Relaxed structures: InP/In0.4375Al0.5625As0.3125P0.1875Sb0.5 on InP(001)

Each layer is strained to the substrate's lattice, and an alloy is one quasirandom cell.

Bulk In0.4375Al0.5625As0.3125P0.1875Sb0.5, strained in its (001) plane (9 Al, 5 As, 7 In, 3 P and 8 Sb atoms), relaxed in r2SCAN+rVV10:
32
Lattice="8.3226 0 0 0 8.3226 0 0 0 12.3589" pbc="T T T"
Al 3.969 0.112 0.759
In 0.205 8.281 0.843
In 4.081 4.095 0.902
In 0.083 4.178 1.031
Sb 6.138 0.033 2.236
As 6.208 4.106 2.409
As 2.235 0.027 2.496
P 2.125 4.134 2.575
Al 2.199 6.202 3.781
Al 2.088 2.116 3.914
In 6.074 6.181 3.934
In 6.27 2.11 4.063
P 0.167 2.054 5.358
Sb 0.112 6.312 5.354
As 4.021 2.112 5.464
As 3.966 6.192 5.473
Al 0.087 0.183 6.796
Al 4.083 8.315 6.752
Al 3.987 4.148 6.891
In 0.172 4.049 6.973
Sb 6.233 8.304 8.275
Sb 6.125 4.188 8.418
Sb 2.105 0.032 8.465
P 2.234 4.109 8.497
Al 2.125 6.074 9.83
Al 2.207 2.224 9.953
Al 6.224 6.286 9.974
In 6.086 2.033 10.142
Sb 0.065 6.16 11.446
Sb 0.133 2.138 11.544
As 3.96 2.045 11.644
Sb 4.107 6.306 11.552

A superlattice of the two layers (12 Al, 9 As, 36 In, 29 P and 10 Sb atoms), relaxed in r2SCAN:
96
Lattice="8.3226 0 0 0 8.3226 0 0 0 36.1989" pbc="T T T"
In 4.119 0.024 0.681
In 0.049 0.123 0.702
In 0.052 4.075 0.697
In 4.122 4.148 0.71
P 6.241 0.034 2.12
P 6.251 4.141 2.13
P 2.088 0.029 2.22
P 2.082 4.144 2.23
In 6.227 2.085 3.649
In 6.257 6.25 3.595
In 2.094 2.083 3.714
In 2.072 6.249 3.663
P 8.305 2.081 5.138
P 4.181 6.247 5.103
P 8.307 6.247 5.122
P 4.178 2.083 5.164
In 4.168 4.179 6.609
In 8.315 4.167 6.605
In 4.168 8.311 6.613
In 8.316 8.321 6.609
P 2.078 4.166 8.081
P 6.243 4.166 8.089
P 2.078 8.318 8.086
P 6.244 8.318 8.091
In 2.076 2.083 9.565
In 6.243 2.08 9.558
In 2.075 6.239 9.571
In 6.243 6.241 9.564
P 4.167 2.076 11.034
P 8.313 2.084 11.05
P 4.166 6.241 11.037
P 8.312 6.233 11.046
In 4.18 4.157 12.505
In 8.298 4.163 12.539
In 4.171 8.32 12.515
In 8.305 8.315 12.517
P 2.094 4.162 13.958
P 6.22 4.161 14.043
P 2.076 8.31 13.963
P 6.238 8.311 14.021
In 2.072 2.079 15.409
In 2.1 6.231 15.436
In 6.23 2.063 15.511
In 6.213 6.247 15.535
P 0.038 2.095 16.926
P 0.042 6.206 16.927
P 4.1 1.995 16.952
P 4.106 6.307 17.023
Al 4.03 0.025 18.283
In 4.085 4.113 18.417
In 0.085 4.153 18.445
In 0.129 8.309 18.355
Sb 6.129 0.012 19.828
As 6.236 4.109 19.89
As 2.218 0.023 19.953
P 2.099 4.12 20.044
Al 2.181 6.199 21.253
Al 2.085 2.104 21.395
In 6.096 6.14 21.472
In 6.265 2.136 21.576
P 0.17 2.054 22.859
Sb 0.132 6.3 22.878
As 4.009 2.116 22.962
As 3.952 6.181 22.957
Al 4.08 8.31 24.242
Al 0.086 0.183 24.3
Al 3.977 4.148 24.395
In 0.179 4.038 24.491
Sb 6.228 8.301 25.776
Sb 6.119 4.187 25.924
Sb 2.109 0.034 25.966
P 2.239 4.109 26.012
Al 2.13 6.077 27.338
Al 2.211 2.223 27.462
Al 6.22 6.287 27.483
In 6.082 2.029 27.652
Sb 0.067 6.16 28.947
Sb 0.137 2.149 29.05
Sb 4.103 6.313 29.071
As 3.955 2.046 29.16
Al 3.956 0.119 30.644
In 0.231 8.284 30.695
In 4.079 4.096 30.781
In 0.091 4.187 30.907
Sb 6.158 0.058 32.065
As 6.213 4.11 32.279
As 2.224 0.036 32.4
P 2.129 4.147 32.47
Al 2.204 6.21 33.699
Al 2.074 2.135 33.833
In 6.076 6.219 33.761
In 6.312 2.1 33.923
Sb 0.08 6.264 35.225
P 0.155 2.097 35.282
As 4.066 2.099 35.292
As 4.017 6.234 35.332
